Relaxed surfaces of Sc2IrAg (Fm-3m)

Miller indices refer to the conventional cell with roughly a = 6.6 Å. A slab's termination, or an adsorbate's site, needn't be the most stable one. Unless it was free, the lattice is the bulk crystal's, which may come from another functional.

A (110) slab (4 Ag, 4 Ir and 8 Sc atoms), relaxed in RPBE:
16
Lattice="4.7356 0 0 0 6.6972 0 0 0 22.0034" pbc="T T F"
Ag 0 3.349 7.393
Sc 2.368 1.6 7.46
Sc 2.368 5.098 7.46
Ir 0 0 7.761
Ir 2.368 3.349 9.709
Sc 0 1.679 9.805
Sc 0 5.018 9.805
Ag 2.368 0 9.85
Sc 2.368 1.669 12.198
Ag 0 3.349 12.153
Sc 2.368 5.028 12.198
Ir 0 0 12.294
Ir 2.368 3.349 14.242
Sc 0 1.749 14.544
Sc 0 4.948 14.544
Ag 2.368 0 14.611

A (110) slab with O added as an adsorbate (8 Ag, 8 Ir, 1 O and 16 Sc atoms), relaxed in RPBE with the first 16 atoms held:
33
Lattice="4.7356 6.6972 0 -4.7356 6.6972 0 0 0 22.0034" pbc="T T F"
Ag 0 3.349 6.143
Ag 0 10.046 6.143
Sc -2.368 5.098 6.21
Sc 2.368 5.098 6.21
Sc -2.368 8.297 6.21
Sc 2.368 8.297 6.21
Ir 0 0 6.511
Ir 0 6.697 6.511
Ir -2.368 3.349 8.459
Ir 2.368 3.349 8.459
Sc 0 1.679 8.555
Sc 0 5.018 8.555
Ag -2.368 6.697 8.6
Ag 2.368 6.697 8.6
Sc 0 8.376 8.555
Sc 0 11.715 8.555
Ag -0.003 3.328 10.913
Ir 4.731 6.697 10.901
Ag -0.003 10.067 10.913
Sc -2.376 5.031 10.961
Sc 2.37 5.025 10.954
Ir -0.002 6.697 11.025
Sc -2.376 8.364 10.961
Sc 2.37 8.369 10.954
Ir 2.365 3.349 12.997
Ir 2.365 10.046 12.997
Sc -0.001 4.868 13.292
Sc -0.001 8.527 13.292
Sc -0.003 1.609 13.403
Ag -2.21 6.697 13.398
Ag 2.212 6.697 13.373
Sc -0.003 11.786 13.403
O -4.728 6.697 14.472

A (110) slab with O added as an adsorbate (8 Ag, 8 Ir, 1 O and 16 Sc atoms), relaxed in RPBE with the first 16 atoms held:
33
Lattice="4.7356 6.6972 0 -4.7356 6.6972 0 0 0 22.0034" pbc="T T F"
Ag 0 3.349 6.143
Ag 0 10.046 6.143
Sc -2.368 5.098 6.21
Sc 2.368 5.098 6.21
Sc -2.368 8.297 6.21
Sc 2.368 8.297 6.21
Ir 0 0 6.511
Ir 0 6.697 6.511
Ir -2.368 3.349 8.459
Ir 2.368 3.349 8.459
Sc 0 1.679 8.555
Sc 0 5.018 8.555
Ag -2.368 6.697 8.6
Ag 2.368 6.697 8.6
Sc 0 8.376 8.555
Sc 0 11.715 8.555
Ag -0.017 3.349 10.926
Sc -2.373 5.036 10.931
Sc 2.362 8.359 10.931
Ag -0.053 10.046 10.899
Ir 0.008 0.015 10.989
Sc 2.374 5.029 10.967
Ir 0.008 6.683 10.99
Sc -2.362 8.366 10.966
Ir 2.279 10.046 12.945
Ir -2.157 10.045 13.035
Ag -2.391 6.709 13.34
Ag 2.344 6.686 13.341
Sc 0.014 8.447 13.264
Sc 0.013 11.645 13.265
Sc -0.069 1.796 13.436
Sc -0.07 4.901 13.436
O 0.816 3.349 14.272

A (110) slab with O2H added as an adsorbate (8 Ag, 1 H, 8 Ir, 2 O and 16 Sc atoms), relaxed in RPBE with the first 16 atoms held:
35
Lattice="4.7356 6.6972 0 -4.7356 6.6972 0 0 0 22.0034" pbc="T T F"
Ag 0 3.349 6.143
Ag 0 10.046 6.143
Sc -2.368 5.098 6.21
Sc 2.368 5.098 6.21
Sc -2.368 8.297 6.21
Sc 2.368 8.297 6.21
Ir 0 0 6.511
Ir 0 6.697 6.511
Ir -2.368 3.349 8.459
Ir 2.368 3.349 8.459
Sc 0 1.679 8.555
Sc 0 5.018 8.555
Ag -2.368 6.697 8.6
Ag 2.368 6.697 8.6
Sc 0 8.376 8.555
Sc 0 11.715 8.555
Sc -2.361 5.003 10.926
Sc 2.364 5 10.923
Ir 0.002 6.699 10.905
Sc -2.361 8.397 10.923
Sc 2.364 8.396 10.923
Ir 0.001 0.002 11.036
Ag 0 3.348 10.968
Ag 0.002 10.05 10.968
Ir -2.365 3.351 12.997
Ir 2.37 3.352 12.997
Ag -2.374 6.707 13.18
Ag 2.376 6.695 13.175
Sc -0.002 1.719 13.399
Sc 0 5.053 13.443
Sc 0.003 8.349 13.444
Sc 0.001 11.682 13.398
O -0.003 6.701 14.487
O 4.728 6.701 14.722
H 4.699 6.701 15.693
